Relaxed point defects in Al5As3Se3 (Cm)

Each is one defect in a periodic cell, named by the atoms that it adds and removes. Nearby atoms may have rearranged, and its site needn't be the most stable one. Unless it was free, the lattice is the bulk crystal's, which may come from another functional.

One Se vacancy (Al25As15Se14, charge +2), relaxed in r2SCAN+rVV10:
54
Lattice="-9.086 0 6.4508 -7.9332 -5.9111 -6.4264 7.9332 -5.9111 6.4264" pbc="T T T"
Se -8.004 -5.919 -4.077
Al -12.552 -5.881 -3.073
Al -5.779 -5.898 -3.104
Se -2.355 -7.801 -0.801
Se -9.233 -3.985 -0.78
Se -2.283 -3.987 -0.751
Se -9.083 -7.849 -0.734
As -12.224 -5.928 -0.708
As -5.434 -5.888 -0.719
Al -3.382 -9.882 -0.053
Al -6.739 -7.835 -0.051
Al -7.105 -4.466 0.122
Al -2.867 -1.836 0.099
As -0.139 -7.873 2.346
Se -3.448 -5.918 2.339
As -3.464 -9.843 2.396
As -6.852 -7.874 2.409
As -13.676 -7.835 2.402
Se -10.256 -5.885 2.404
As -13.646 -3.952 2.414
As -0.054 -3.938 2.397
As -3.463 -1.956 2.427
As -6.88 -3.947 2.461
Al 2.216 -7.797 2.611
Al -1.181 -9.886 3.228
Al -11.391 -7.865 3.234
Al -4.556 -3.983 3.233
Al -7.966 -9.863 3.253
Al -4.573 -7.859 3.262
Al -1.216 -5.884 3.345
Al -11.35 -3.907 3.264
Al 2.218 -3.883 3.257
Al -1.161 -1.967 3.29
Al -7.986 -1.936 3.27
Al -8.018 -5.942 3.405
As 5.929 -5.79 5.645
Se -4.551 -3.983 5.648
Se -7.992 -9.911 5.676
Se -4.601 -7.837 5.681
As -0.857 -5.945 5.701
Se 2.224 -4.026 5.669
Se -7.976 -1.956 5.682
As -7.702 -5.969 5.769
Al -5.629 -9.962 6.333
Al -9.106 -7.821 6.316
Al -2.2 -4.054 6.346
Al -2.263 -7.752 6.358
Al -8.991 -4.062 6.392
Al -5.627 -1.892 6.357
As -2.317 -7.861 8.813
Se 1.082 -5.919 8.785
Se -5.678 -5.799 8.783
As -2.309 -3.918 8.803
Al -3.422 -5.893 9.73

One Se vacancy (Al25As15Se14, charge -2), loosely relaxed in r2SCAN+rVV10:
54
Lattice="-9.086 0 6.4508 -7.9332 -5.9111 -6.4264 7.9332 -5.9111 6.4264" pbc="T T T"
Se -7.99 -5.904 -4.04
Al -5.716 -5.874 -3.09
Se -2.426 -3.966 -0.859
Se -9.117 -7.842 -0.756
As -12.218 -5.952 -0.754
Se -2.264 -7.946 -0.742
As -5.433 -5.881 -0.727
Se -8.806 -3.853 -0.714
Al -4.254 -2.082 -0.555
Al -3.379 -10.024 -0.069
Al -6.771 -7.742 -0.095
Al -6.317 -3.708 0.025
As -3.489 -1.993 2.212
Se -10.242 -5.957 2.346
As -13.663 -3.953 2.324
As -3.387 -9.864 2.412
As -6.829 -7.877 2.39
As -13.651 -7.845 2.414
Se -3.426 -5.903 2.414
As -0.069 -3.907 2.376
As 0.115 -7.855 2.463
As -6.835 -3.958 2.462
Al -4.533 -7.887 3.242
Al -11.399 -3.982 3.214
Al 2.247 -3.935 3.191
Al -1.273 -1.949 3.22
Al -7.95 -9.86 3.252
Al -1.075 -9.805 3.297
Al -11.363 -7.89 3.282
Al -8.008 -5.914 3.348
Al -1.145 -5.917 3.335
Al -4.534 -3.882 3.294
Al -7.973 -1.978 3.278
Al -4.526 -0.077 3.303
Al 2.503 -7.809 3.445
Se 2.207 -3.949 5.634
Se -7.97 -9.88 5.665
Se -4.525 -7.899 5.66
As 5.466 -6.212 5.733
As -7.823 -5.857 5.72
As -0.892 -5.899 5.718
Se -4.56 -3.992 5.714
Se -8 -1.913 5.7
Al -5.608 -10.001 6.331
Al -9.192 -3.981 6.347
Al -2.16 -7.813 6.376
Al -2.211 -4.026 6.394
Al -5.629 -1.889 6.375
Al -9.012 -7.791 6.452
Se -5.715 -5.819 8.641
As -2.333 -7.874 8.837
Se 1.1 -5.923 8.82
As -2.313 -3.973 8.87
Al -3.565 -5.923 9.804

One Se vacancy (Al25As15Se14, charge -1, atomic moments summing to 0.4 μB), relaxed in r2SCAN+rVV10:
54
Lattice="-9.086 0 6.4508 -7.9332 -5.9111 -6.4264 7.9332 -5.9111 6.4264" pbc="T T T"
Se -7.981 -5.9 -4.076
Al -5.713 -5.894 -3.103
Se -9.132 -7.829 -0.803
Se -2.383 -3.995 -0.826
Se -2.254 -7.94 -0.739
As -12.23 -5.921 -0.728
As -5.414 -5.887 -0.739
Se -8.836 -3.866 -0.739
Al -4.043 -2.097 -0.335
Al -3.384 -10.012 -0.067
Al -6.787 -7.736 -0.1
Al -6.385 -3.751 -0.073
Se -10.251 -5.946 2.345
As -3.512 -1.989 2.259
As -3.41 -9.866 2.408
As -13.649 -7.871 2.414
As -6.841 -7.864 2.379
Se -3.434 -5.904 2.393
As -13.66 -3.934 2.385
As -6.83 -3.94 2.392
As -0.066 -3.925 2.363
As 0.069 -7.862 2.457
Al -4.546 -7.882 3.236
Al -11.378 -3.979 3.233
Al 2.234 -3.946 3.213
Al -1.237 -1.949 3.171
Al -7.96 -9.844 3.253
Al -1.104 -9.825 3.27
Al -11.362 -7.888 3.284
Al -8.007 -5.898 3.323
Al -1.166 -5.914 3.338
Al -4.558 -3.918 3.285
Al -7.964 -1.971 3.259
Al -4.57 -0.04 3.324
Al 2.385 -7.863 3.509
Se 2.203 -3.943 5.646
Se -7.973 -9.88 5.672
Se -4.53 -7.872 5.658
As 5.532 -6.177 5.711
As -7.778 -5.86 5.699
As -0.885 -5.899 5.715
Se -4.561 -3.987 5.705
Se -7.986 -1.91 5.68
Al -9.132 -3.988 6.343
Al -5.619 -9.955 6.361
Al -8.993 -7.782 6.434
Al -2.17 -7.803 6.368
Al -2.207 -4.018 6.375
Al -5.624 -1.884 6.374
As -2.324 -7.881 8.829
Se -5.759 -5.9 8.753
Se 1.087 -5.906 8.81
As -2.319 -3.967 8.853
Al -3.537 -5.928 9.779

One As vacancy (Al25As14Se15, charge +3), relaxed in r2SCAN+rVV10:
54
Lattice="-9.086 0 6.4508 -7.9332 -5.9111 -6.4264 7.9332 -5.9111 6.4264" pbc="T T T"
Se -8.019 -5.891 -4.06
Al -5.749 -5.92 -3.049
Se -9.074 -7.839 -0.788
Se -2.302 -7.818 -0.774
As -12.239 -5.885 -0.764
Se -2.314 -4.005 -0.79
As -5.379 -5.934 -0.707
Se -9.053 -3.912 -0.631
Al -3.31 -9.973 -0.103
Al -6.735 -7.803 -0.076
Al -6.679 -4.058 -0.048
Al -3.29 -1.885 -0.038
Se -10.258 -5.918 2.347
Se -3.489 -5.899 2.313
As -0.019 -3.986 2.344
As -3.501 -9.823 2.368
As -13.707 -7.864 2.387
As -6.86 -7.892 2.383
As -13.704 -3.974 2.367
As -6.865 -3.937 2.399
As -3.446 -1.961 2.407
Al -7.962 -9.899 3.191
Al -11.421 -7.853 3.219
Al -11.374 -3.972 3.234
Al -1.151 -2.01 3.223
Al -4.601 -7.85 3.277
Al -7.995 -5.916 3.31
Al -4.605 -3.92 3.262
Al 2.248 -3.94 3.279
Al -7.997 -1.967 3.262
Al 2.841 -7.853 3.461
Al -1.483 -5.504 3.521
Al -1.574 -10.451 3.608
Se -7.981 -9.941 5.64
Se -4.599 -7.78 5.678
Se 2.248 -7.802 5.719
As -7.657 -5.9 5.724
As -0.855 -5.922 5.726
As 5.949 -5.928 5.683
Se -4.56 -3.976 5.678
Se 2.266 -3.995 5.679
Se -7.97 -1.942 5.678
Al -9.013 -7.8 5.755
Al -5.607 -9.895 6.314
Al -9.068 -4.03 6.314
Al -5.618 -1.876 6.348
Al -2.282 -7.745 6.388
Al -2.217 -3.995 6.363
Se 1.047 -5.951 8.727
Se -5.72 -5.888 8.747
As -2.349 -7.875 8.832
As -2.326 -3.92 8.814
Al 3.263 -5.914 9.726
Al -3.437 -5.883 9.765

One As vacancy (Al25As14Se15, charge -3), loosely relaxed in r2SCAN+rVV10:
54
Lattice="-9.086 0 6.4508 -7.9332 -5.9111 -6.4264 7.9332 -5.9111 6.4264" pbc="T T T"
Se -7.94 -5.956 -4.107
Al -5.786 -5.963 -3.133
Se -8.975 -3.744 -1.143
Se -2.366 -7.875 -0.832
Se -9.11 -7.817 -0.765
Se -2.27 -3.985 -0.775
As -12.231 -5.907 -0.707
As -5.472 -5.91 -0.737
Al -6.771 -7.787 -0.075
Al -6.826 -4.032 -0.089
Al -3.39 -9.932 -0.042
Al -3.327 -1.894 -0.038
Al -0.12 -8.049 0.212
As -3.186 -9.742 2.384
As -13.684 -7.935 2.386
As -6.858 -7.911 2.391
Se -10.236 -5.952 2.397
Se -3.531 -5.835 2.412
As -0.091 -4.063 2.426
As -13.661 -3.981 2.427
As -6.924 -3.998 2.416
As -3.404 -1.949 2.424
Al -0.595 -8.478 2.753
Al -7.956 -9.91 3.234
Al -11.406 -7.916 3.245
Al -4.531 -7.905 3.189
Al -11.385 -3.977 3.246
Al 2.206 -4.019 3.223
Al -4.623 -3.897 3.25
Al -1.074 -1.952 3.211
Al -4.425 -11.695 3.316
Al 1.932 -8.026 3.298
Al -7.982 -1.984 3.252
Al -1.25 -6.112 3.392
Al -8.015 -6 3.458
Se -7.934 -9.966 5.624
Se -4.542 -7.866 5.635
As 5.866 -5.906 5.674
Se -4.619 -3.952 5.677
Se 2.203 -3.981 5.655
Se -8.002 -2.029 5.672
Se 2.296 -7.892 5.75
As -7.837 -6.129 5.842
As -0.947 -5.828 5.77
Al -2.169 -7.797 6.313
Al -5.62 -9.942 6.384
Al -9.028 -4.151 6.422
Al -2.264 -3.981 6.37
Al -5.661 -1.856 6.36
As -2.331 -7.901 8.803
Se 1.164 -5.949 8.83
As -2.344 -3.978 8.832
Se -5.822 -6.028 8.88
Al -3.547 -5.958 9.761

One As vacancy (Al25As14Se15, charge -1), loosely relaxed in r2SCAN+rVV10:
54
Lattice="-9.086 0 6.4508 -7.9332 -5.9111 -6.4264 7.9332 -5.9111 6.4264" pbc="T T T"
Se -7.909 -5.911 -3.833
Al -12.533 -5.912 -3.057
Al -5.999 -5.912 -2.217
Se -9.101 -7.889 -0.762
Se -2.335 -7.848 -0.772
Se -2.336 -3.981 -0.769
Se -9.109 -3.931 -0.758
As -12.278 -5.914 -0.68
Al -6.623 -7.797 -0.419
Al -6.628 -4.033 -0.407
Al -3.341 -9.973 -0.075
Al -3.347 -1.855 -0.075
As -6.803 -7.837 2.177
As -6.801 -3.988 2.188
As -3.45 -9.862 2.393
As -0.013 -7.873 2.363
Se -10.277 -5.912 2.368
Se -3.463 -5.914 2.366
As -0.012 -3.949 2.359
As -3.451 -1.965 2.392
As -13.746 -7.748 2.55
As -13.745 -4.076 2.559
Al -7.926 -9.795 3.159
Al -11.425 -7.875 3.238
Al -4.598 -7.886 3.233
Al 2.304 -7.876 3.224
Al -7.977 -5.913 3.221
Al -11.424 -3.949 3.243
Al -4.595 -3.94 3.238
Al 2.307 -3.949 3.217
Al -7.925 -2.027 3.158
Al -1.171 -9.839 3.267
Al -1.184 -5.909 3.304
Al -1.171 -1.982 3.261
Se -7.964 -9.851 5.597
Se 2.259 -7.709 5.649
As -7.744 -5.916 5.623
Se 2.266 -4.116 5.643
Se -7.967 -1.974 5.592
Se -4.625 -7.877 5.67
As -0.969 -5.913 5.689
As 5.971 -5.917 5.736
Se -4.623 -3.949 5.674
Al -9.048 -7.787 6.337
Al -9.046 -4.04 6.334
Al -2.274 -4.028 6.348
Al -2.281 -7.793 6.353
Al -5.668 -9.975 6.484
Al -5.668 -1.853 6.48
As -2.318 -7.891 8.823
Se -5.654 -5.915 8.766
Se 1.1 -5.91 8.783
As -2.317 -3.932 8.819
Al -3.421 -5.911 9.805

One As vacancy (Al25As14Se15, charge +2, atomic moments summing to 0.3 μB), loosely relaxed in r2SCAN+rVV10:
54
Lattice="-9.086 0 6.4508 -7.9332 -5.9111 -6.4264 7.9332 -5.9111 6.4264" pbc="T T T"
Se -7.952 -5.894 -4.109
Al -12.492 -5.891 -3.054
Al -5.733 -5.94 -3.068
Se -9.113 -7.822 -0.764
Se -2.33 -7.82 -0.777
Se -9.102 -4.005 -0.77
Se -2.338 -4.002 -0.765
As -12.241 -5.897 -0.68
As -5.422 -5.933 -0.708
Al -3.36 -9.96 -0.1
Al -6.77 -7.796 -0.067
Al -6.756 -4.074 -0.057
Al -3.324 -1.873 -0.057
Se -3.455 -5.914 2.323
As -3.41 -9.811 2.366
As -13.678 -7.893 2.394
As -6.86 -7.897 2.399
Se -10.245 -5.903 2.379
As -13.694 -3.973 2.38
As -6.864 -3.956 2.404
As -0.036 -3.95 2.367
As -3.449 -1.953 2.398
Al -7.973 -9.895 3.211
Al -11.388 -7.869 3.213
Al -1.146 -9.882 3.254
Al -4.575 -7.868 3.252
Al -11.372 -3.95 3.267
Al -4.579 -3.929 3.251
Al 2.239 -3.947 3.286
Al -7.965 -1.962 3.265
Al -1.172 -1.939 3.25
Al 2.529 -7.894 3.402
Al -7.994 -5.929 3.352
Al -1.37 -5.656 3.461
Se -8.007 -9.938 5.664
Se -4.601 -7.802 5.668
Se 2.213 -7.826 5.732
As -0.88 -5.955 5.73
As 5.913 -5.913 5.675
Se -4.572 -4.007 5.666
Se 2.217 -3.996 5.695
Se -7.981 -1.936 5.684
As -7.703 -5.914 5.776
Al -9.056 -7.816 5.913
Al -5.635 -9.912 6.33
Al -2.261 -7.823 6.349
Al -9.08 -4.017 6.342
Al -2.226 -4.014 6.337
Al -5.628 -1.892 6.351
As -2.317 -7.897 8.809
Se -5.768 -5.931 8.796
Se 1.126 -5.923 8.804
As -2.331 -3.952 8.8
Al -3.457 -5.925 9.757

One As vacancy (Al25As14Se15, charge -2, atomic moments summing to 0.3 μB), loosely relaxed in r2SCAN+rVV10:
54
Lattice="-9.086 0 6.4508 -7.9332 -5.9111 -6.4264 7.9332 -5.9111 6.4264" pbc="T T T"
Se -7.828 -5.913 -3.731
Al -12.528 -5.913 -3.061
Al -5.832 -5.912 -2.084
Se -2.335 -7.86 -0.787
Se -2.336 -3.97 -0.786
Se -9.141 -7.91 -0.745
As -12.302 -5.909 -0.689
Se -9.136 -3.914 -0.741
Al -6.657 -7.709 -0.357
Al -6.652 -4.112 -0.36
Al -3.364 -9.973 -0.087
Al -3.366 -1.855 -0.086
As -6.81 -7.851 2.218
As -6.813 -3.98 2.213
Se -3.444 -5.913 2.302
As -3.431 -9.87 2.384
As -0.016 -7.885 2.366
Se -10.271 -5.913 2.373
As -0.015 -3.939 2.366
As -3.434 -1.961 2.385
As -13.743 -7.755 2.506
As -13.744 -4.06 2.503
Al -7.935 -9.809 3.171
Al -11.443 -7.88 3.216
Al -4.577 -7.882 3.2
Al 2.312 -7.891 3.212
Al -7.976 -5.916 3.242
Al -11.444 -3.945 3.217
Al -4.583 -3.949 3.202
Al 2.314 -3.927 3.215
Al -7.934 -2.021 3.171
Al -1.151 -9.864 3.286
Al -1.181 -5.912 3.288
Al -1.153 -1.961 3.283
Se -7.966 -9.856 5.604
Se -4.624 -7.836 5.621
Se 2.244 -7.751 5.647
As -7.772 -5.915 5.643
Se 2.246 -4.069 5.649
Se -4.634 -3.987 5.626
Se -7.963 -1.97 5.601
As -0.972 -5.909 5.673
As 5.953 -5.916 5.727
Al -9.061 -7.802 6.342
Al -2.292 -7.779 6.337
Al -9.059 -4.025 6.341
Al -2.298 -4.044 6.336
Al -5.653 -9.926 6.467
Al -5.648 -1.894 6.468
As -2.32 -7.889 8.811
Se -5.663 -5.909 8.777
Se 1.101 -5.916 8.778
As -2.321 -3.937 8.812
Al -3.428 -5.913 9.796

One Al vacancy (Al24As15Se15, charge -3), loosely relaxed in r2SCAN+rVV10:
54
Lattice="-9.086 0 6.4508 -7.9332 -5.9111 -6.4264 7.9332 -5.9111 6.4264" pbc="T T T"
Se -7.983 -5.903 -4.029
Al -12.533 -5.927 -3.1
Al -5.663 -5.804 -3.133
Se -9.097 -7.863 -0.767
Se -2.303 -7.879 -0.794
Se -9.083 -3.972 -0.768
Se -2.293 -3.959 -0.801
As -12.265 -5.934 -0.736
As -5.469 -5.897 -0.735
Al -3.365 -9.97 -0.098
Al -6.742 -7.784 -0.086
Al -6.697 -3.935 -0.09
Al -3.476 -1.893 -0.11
Al 0.017 -7.809 0.034
As -3.453 -9.872 2.373
As -6.849 -7.881 2.391
As 0.132 -7.898 2.436
As -13.673 -7.837 2.406
Se -10.265 -5.917 2.383
Se -3.454 -5.92 2.397
As -6.869 -3.962 2.399
As -0.033 -3.948 2.381
As -3.439 -1.977 2.382
As -13.776 -3.769 2.451
Al -1.135 -9.764 3.205
Al -11.381 -7.887 3.237
Al 2.306 -3.984 3.177
Al -11.503 -3.948 3.199
Al -4.575 -3.944 3.247
Al -8.004 -1.98 3.239
Al -1.153 -1.967 3.232
Al -7.966 -9.855 3.277
Al -4.562 -7.896 3.255
Al -1.126 -6.009 3.277
Al -8.022 -5.92 3.361
Se 2.231 -3.956 5.633
Se -7.961 -9.876 5.676
Se -4.557 -7.893 5.664
Se 2.222 -7.844 5.653
As -7.759 -5.938 5.721
As -0.93 -5.915 5.679
As 5.865 -5.949 5.686
Se -4.577 -3.983 5.667
Se -7.975 -1.956 5.664
Al -2.215 -7.804 6.364
Al -9.062 -4.045 6.367
Al -2.228 -4.048 6.363
Al -5.631 -1.891 6.377
Al -5.626 -9.987 6.489
As -2.357 -7.868 8.828
Se -5.723 -5.862 8.787
Se 1.067 -5.917 8.801
As -2.306 -3.955 8.829
Al -3.59 -5.888 9.754

One Al vacancy (Al24As15Se15, charge -2, atomic moments summing to 0.5 μB), loosely relaxed in r2SCAN+rVV10:
54
Lattice="-9.086 0 6.4508 -7.9332 -5.9111 -6.4264 7.9332 -5.9111 6.4264" pbc="T T T"
Se -8.015 -5.93 -4.045
Al -12.536 -5.907 -3.07
Al -5.77 -5.876 -3.059
Se -9.11 -7.875 -0.77
Se -2.31 -7.86 -0.782
Se -9.086 -3.976 -0.77
As -12.271 -5.893 -0.691
As -5.468 -5.928 -0.694
Se -2.286 -3.951 -0.746
Al -3.369 -9.956 -0.084
Al -6.76 -7.818 -0.079
Al -6.703 -3.952 -0.1
Al -3.469 -1.87 -0.105
As -3.462 -9.858 2.388
As 0.168 -7.95 2.411
As -6.857 -7.861 2.391
As -13.68 -7.826 2.42
Se -10.304 -5.86 2.392
Se -3.409 -5.917 2.408
As -0.022 -3.967 2.39
As -13.77 -3.896 2.443
As -6.857 -3.939 2.386
As -3.463 -1.963 2.385
Al -1.143 -9.787 3.206
Al -11.384 -7.853 3.25
Al -4.564 -7.869 3.246
Al 2.309 -3.999 3.191
Al -1.173 -1.997 3.232
Al -7.969 -9.843 3.251
Al -1.068 -6.03 3.304
Al -8.035 -5.892 3.34
Al -11.462 -3.882 3.287
Al -4.565 -3.947 3.252
Al -7.994 -1.967 3.252
Se 2.316 -7.997 5.371
Se 2.228 -3.987 5.641
Se -7.999 -9.889 5.654
Se -4.57 -7.852 5.665
As -7.749 -5.939 5.701
As -0.904 -5.936 5.707
As 5.867 -5.927 5.692
Se -4.577 -3.97 5.671
Se -7.977 -1.947 5.676
Al -5.678 -9.917 6.406
Al -2.219 -7.811 6.371
Al -2.228 -4.061 6.364
Al -9.037 -4.049 6.378
Al -5.637 -1.877 6.384
Al -9.069 -7.808 6.453
As -2.352 -7.837 8.84
Se -5.7 -5.861 8.753
Se 1.077 -5.912 8.802
As -2.311 -3.921 8.828
Al -3.578 -5.852 9.758

One interstitial Se atom (Al25As15Se16, charge -2), loosely relaxed in r2SCAN+rVV10:
56
Lattice="-9.086 0 6.4508 -7.9332 -5.9111 -6.4264 7.9332 -5.9111 6.4264" pbc="T T T"
Se -7.956 -5.788 -4.089
Al -5.707 -5.872 -3.091
Se -2.325 -7.895 -0.96
As -5.312 -5.786 -0.724
As -12.496 -5.668 -0.716
Se -9.129 -4.057 -0.693
Se -2.351 -3.956 -0.733
Al -3.1 -9.962 -0.021
Al -6.394 -7.776 0
Al -6.773 -4.043 -0.03
Al -3.45 -1.923 0.088
Se -10.584 -7.841 0.2
As -0.12 -4.022 2.103
Se -3.555 -5.916 2.35
As -3.428 -9.818 2.437
As -13.769 -7.887 2.429
As -6.938 -7.89 2.397
As -0.131 -7.846 2.39
As -6.89 -3.934 2.412
As -13.751 -3.833 2.437
Se -10.304 -5.742 2.537
As -3.51 -1.964 2.573
Al -11.346 -7.938 2.775
Al -1.1 -1.942 2.962
Al -8.062 -9.906 3.245
Al -1.181 -9.822 3.33
Al -4.64 -7.876 3.286
Al 2.137 -7.795 3.31
Al -1.285 -5.865 3.27
Al -11.485 -3.851 3.332
Al -8.01 -1.951 3.292
Al -4.658 -11.74 3.373
Al -8.035 -5.901 3.361
Al -4.64 -3.991 3.361
Al 1.899 -3.741 3.527
Se -0.066 -2.667 4.93
Se -8.136 -9.838 5.673
Se -4.62 -7.785 5.698
Se 2.148 -7.825 5.747
As -7.76 -5.993 5.708
As -1.031 -5.916 5.659
Se -4.905 -4.308 5.706
Se -7.828 -1.982 5.657
As 5.975 -6.097 5.891
Se 2.538 -4.047 5.88
Al -9.02 -4.032 6.171
Al -9.207 -7.757 6.341
Al -5.852 -9.766 6.397
Al -2.267 -7.842 6.379
Al -5.262 -1.965 6.429
Al -2.564 -4.266 6.523
Se 1.043 -5.915 8.773
As -2.377 -7.865 8.857
As -2.431 -4.228 8.99
Se -5.854 -5.803 9.068
Al -3.602 -6.048 10.01

One interstitial Se atom (Al25As15Se16, charge -1, atomic moments summing to 0.5 μB), relaxed in r2SCAN+rVV10:
56
Lattice="-9.086 0 6.4508 -7.9332 -5.9111 -6.4264 7.9332 -5.9111 6.4264" pbc="T T T"
Se -7.952 -5.79 -4.12
Al -5.732 -5.865 -3.077
Se -2.286 -7.894 -0.919
As -12.671 -5.913 -0.792
As -5.312 -5.786 -0.72
Se -9.132 -4.061 -0.694
Se -2.371 -3.972 -0.712
Al -3.128 -9.969 -0.031
Al -6.423 -7.756 0
Al -6.768 -4.033 -0.036
Al -3.425 -1.9 0.028
Se -10.754 -7.644 0.228
As -0.121 -4.03 2.152
Se -3.535 -5.933 2.34
As -3.412 -9.832 2.435
As -6.913 -7.861 2.403
As -0.105 -7.857 2.395
As -6.884 -3.926 2.409
As -13.8 -7.904 2.491
As -13.71 -3.853 2.463
As -3.472 -1.986 2.503
Se -10.286 -5.713 2.604
Al -11.388 -7.876 2.922
Al -1.081 -1.938 2.967
Al -8.023 -9.873 3.236
Al -4.619 -11.795 3.262
Al -1.16 -9.831 3.325
Al -4.623 -7.885 3.273
Al 2.168 -7.785 3.288
Al -1.276 -5.885 3.288
Al -4.625 -3.993 3.309
Al -8.006 -1.951 3.29
Al -8.005 -5.889 3.393
Al -11.449 -3.808 3.365
Al 1.878 -3.768 3.572
Se -0.177 -2.637 5.009
Se -8.03 -9.899 5.667
Se -4.576 -7.859 5.691
Se 2.159 -7.813 5.723
As -7.717 -6.016 5.739
As -1.037 -5.88 5.674
Se -4.857 -4.339 5.663
Se -7.94 -2.029 5.681
As 5.982 -6.053 5.815
Se 2.494 -4.039 5.91
Al -9.057 -4.117 6.217
Al -9.133 -7.815 6.351
Al -2.231 -7.83 6.384
Al -2.521 -4.107 6.414
Al -5.741 -9.82 6.456
Al -5.543 -2.123 6.472
Se 1.046 -5.912 8.777
As -2.364 -7.82 8.856
As -2.382 -4.096 8.904
Se -5.853 -5.773 9.042
Al -3.578 -5.948 9.923

One interstitial As atom (Al25As16Se15, charge +1), loosely relaxed in r2SCAN+rVV10:
56
Lattice="-9.086 0 6.4508 -7.9332 -5.9111 -6.4264 7.9332 -5.9111 6.4264" pbc="T T T"
Se -8.023 -5.916 -4.028
Al -5.748 -5.939 -3.117
Se -9.113 -7.821 -0.754
Se -2.33 -7.776 -0.802
As -5.419 -5.957 -0.763
As -12.38 -5.885 -0.783
Se -9.09 -3.982 -0.76
Se -2.326 -4.007 -0.795
Al -6.725 -4.074 -0.121
Al -3.354 -9.819 -0.047
Al -6.759 -7.808 -0.048
Al -0.043 -4.134 -0.028
Al -3.331 -1.957 -0.043
Al -0.079 -7.517 0.056
As -6.85 -4.043 2.321
As -3.45 -9.862 2.385
As -6.926 -8.041 2.395
As -13.689 -7.893 2.369
Se -10.266 -5.919 2.353
Se -3.46 -5.937 2.359
As -13.677 -3.961 2.418
As -0.074 -3.954 2.41
As -3.434 -1.981 2.388
As -0.082 -7.853 2.46
Al -7.947 -2.008 3.076
Al -11.397 -7.864 3.218
Al -4.631 -7.895 3.218
Al 2.238 -7.877 3.228
Al -11.379 -3.961 3.225
Al -4.585 -3.971 3.201
Al 2.235 -3.969 3.211
Al -8.091 -10.154 3.301
Al -1.186 -9.857 3.267
Al -8.004 -6.002 3.316
Al -1.17 -1.97 3.28
Al -4.63 -0.015 3.263
Al -1.238 -5.9 3.398
As 5.739 -5.875 5.52
Se -7.902 -2.272 5.489
Se -7.793 -9.226 5.583
Se -4.515 -7.811 5.642
Se 2.278 -7.848 5.645
Se -4.556 -3.988 5.624
Se 2.271 -3.996 5.63
As -0.869 -5.881 5.739
As -7.683 -5.847 5.714
Al -2.19 -7.782 6.316
Al -2.222 -4.008 6.321
Al -5.582 -9.856 6.413
Al -5.603 -1.919 6.356
Se 1.134 -5.993 8.607
Se -5.773 -5.931 8.728
As -2.326 -7.902 8.772
As -2.368 -3.92 8.761
Al -3.494 -5.908 9.564
As -0.829 -5.72 11.942

One interstitial As atom (Al25As16Se15, charge +3), loosely relaxed in r2SCAN+rVV10:
56
Lattice="-9.086 0 6.4508 -7.9332 -5.9111 -6.4264 7.9332 -5.9111 6.4264" pbc="T T T"
Se -7.944 -5.877 -4.045
Al -12.541 -5.874 -3.064
Al -5.718 -5.876 -3.028
Se -9.093 -7.768 -0.728
Se -2.265 -7.786 -0.735
As -12.167 -5.872 -0.685
As -5.384 -5.876 -0.668
Se -9.091 -3.985 -0.73
Se -2.264 -3.961 -0.731
Al -3.333 -9.906 -0.07
Al -6.744 -7.734 -0.056
Al -6.743 -4.015 -0.058
Al -3.333 -1.839 -0.07
Al 0.029 -7.913 0.025
Al 0.03 -3.833 0.027
As -3.421 -9.861 2.385
As -6.845 -7.868 2.403
As -0.049 -7.857 2.447
As -13.636 -7.823 2.449
Se -10.216 -5.878 2.431
Se -3.417 -5.874 2.359
As -13.635 -3.929 2.45
As -6.845 -3.881 2.403
As -0.049 -3.895 2.45
As -3.42 -1.888 2.385
Se 3.326 -5.873 2.698
Al -4.542 -7.863 3.102
Al -4.542 -3.885 3.103
Al -7.929 -5.874 3.23
Al -1.159 -9.858 3.278
Al -7.964 -9.843 3.262
Al 2.189 -7.963 3.347
Al -11.345 -7.836 3.297
Al -11.346 -3.92 3.3
Al -7.964 -1.906 3.259
Al -1.158 -1.894 3.28
Al -1.19 -5.876 3.361
Al 2.187 -3.786 3.353
Se -4.493 -8.068 5.557
Se -4.502 -3.682 5.562
Se -7.982 -9.908 5.691
Se 2.234 -7.812 5.729
As -7.898 -5.873 5.69
As -0.89 -5.877 5.725
As 5.942 -5.873 5.731
Se 2.232 -3.938 5.735
Se -7.987 -1.839 5.687
Al -5.689 -10.048 6.442
Al -2.121 -7.787 6.403
Al -2.122 -3.966 6.401
Al -5.694 -1.693 6.441
As -5.564 -5.875 6.524
As -2.32 -7.855 8.839
Se 1.092 -5.874 8.804
As -2.317 -3.898 8.836
Al -3.341 -5.875 9.828

One interstitial As atom (Al25As16Se15, charge -1), loosely relaxed in r2SCAN+rVV10:
56
Lattice="-9.086 0 6.4508 -7.9332 -5.9111 -6.4264 7.9332 -5.9111 6.4264" pbc="T T T"
Se -7.974 -5.923 -4.127
Al -5.724 -5.927 -3.12
As -1.952 -9.146 -0.959
Se -2.217 -3.884 -0.862
Se -9.099 -7.874 -0.85
Se -2.305 -6.699 -0.814
Se -9.137 -3.994 -0.83
As -5.505 -5.913 -0.744
As -12.177 -6.022 -0.647
Al -6.781 -7.81 -0.09
Al -6.826 -4.056 -0.091
Al -3.451 -1.971 -0.086
Al -3.644 -10.32 0.094
Se -10.2 -5.904 2.246
As -0.065 -7.897 2.289
As -0.036 -3.979 2.318
As -6.871 -7.888 2.36
Se -3.485 -5.943 2.378
As -13.635 -3.973 2.377
As -6.857 -3.952 2.37
As -3.471 -2.011 2.38
As -3.527 -9.945 2.488
As -13.628 -7.903 2.465
Al -7.97 -9.882 3.227
Al -1.177 -9.873 3.165
Al 2.22 -7.909 3.171
Al -11.322 -3.962 3.168
Al 2.233 -3.962 3.25
Al -7.97 -1.979 3.239
Al -1.155 -1.992 3.164
Al -4.61 -7.905 3.253
Al -8.01 -5.911 3.32
Al -1.194 -5.949 3.268
Al -4.587 -3.98 3.261
Al -11.339 -7.821 3.406
Al -4.624 -0.09 3.438
Se -7.816 -9.857 5.622
Se 2.175 -7.897 5.602
As -0.891 -5.951 5.625
Se -4.549 -7.888 5.672
As 5.86 -6.103 5.698
As -7.61 -5.946 5.672
Se 2.058 -4.066 5.665
Se -4.56 -4.027 5.669
Se -7.938 -1.939 5.665
Al -5.552 -10.016 6.334
Al -2.21 -7.8 6.314
Al -9.16 -7.728 6.261
Al -8.954 -4.069 6.305
Al -2.186 -4.071 6.299
Al -5.61 -1.945 6.426
As -2.309 -3.906 8.733
As -2.309 -7.851 8.779
Se -5.726 -5.916 8.821
Se 1.107 -5.95 8.795
Al -3.45 -5.87 9.755
